Relaxed structures: Pmmn Ag3Sn(001) on I41/amd ZrSiO4(110)

2 cells of Ag3Sn(001) on 2 of ZrSiO4(110), with [010] along [001]; the film is strained by −0.5% and −1.9% in the plane and +1.7% along its normal. The learned potential PET-MAD placed the film on the substrate, for up to three pairs of terminations. DFT then relaxed up to 6 Å on each side of the interface, with the rest of the substrate held and the rest of the film rigid, and the same atoms of each slab alone.

The strained slab of Pmmn Ag3Sn(001) alone (36 Ag and 12 Sn atoms), relaxed in r2SCAN+rVV10:
48
Lattice="3.233 5.0422 0 -7.8639 5.0422 0 0 0 28" pbc="T T F"
Sn -1.376 3.276 6.943
Sn -5.308 5.798 6.944
Ag 0.241 5.798 7.233
Ag -3.691 8.318 7.234
Ag -0.199 0.785 7.906
Ag 1.379 3.247 7.906
Ag -4.131 3.306 7.907
Ag -2.552 5.768 7.906
Ag -2.166 2.043 9.631
Ag -0.584 4.51 9.63
Ag -6.098 4.564 9.631
Ag -4.516 7.031 9.631
Ag 0.591 2.016 10.477
Ag -3.34 4.537 10.477
Sn 2.208 4.536 10.472
Sn -1.724 7.057 10.472
Sn -1.374 3.276 12.25
Sn -5.306 5.797 12.25
Ag 0.242 5.797 12.285
Ag -3.69 8.318 12.285
Ag -0.216 0.755 13.148
Ag -4.148 3.276 13.148
Ag 1.399 3.276 13.148
Ag -2.533 5.797 13.148
Ag -2.183 2.016 14.854
Ag -6.115 4.537 14.854
Ag -0.565 4.536 14.855
Ag -4.497 7.057 14.855
Ag 0.592 2.015 15.717
Ag -3.34 4.536 15.717
Sn 2.208 4.536 15.752
Sn -1.724 7.057 15.752
Sn -1.376 3.275 17.476
Sn -5.308 5.796 17.476
Ag 0.24 5.798 17.547
Ag -3.692 8.319 17.547
Ag -0.232 0.731 18.371
Ag -4.164 3.252 18.371
Ag 1.411 3.296 18.368
Ag -2.521 5.817 18.368
Ag -2.2 1.99 20.123
Ag -6.132 4.511 20.123
Ag -0.551 4.561 20.118
Ag -4.483 7.082 20.118
Ag 0.59 2.015 20.799
Ag -3.342 4.536 20.799
Sn 2.204 4.537 21.024
Sn -1.728 7.058 21.024
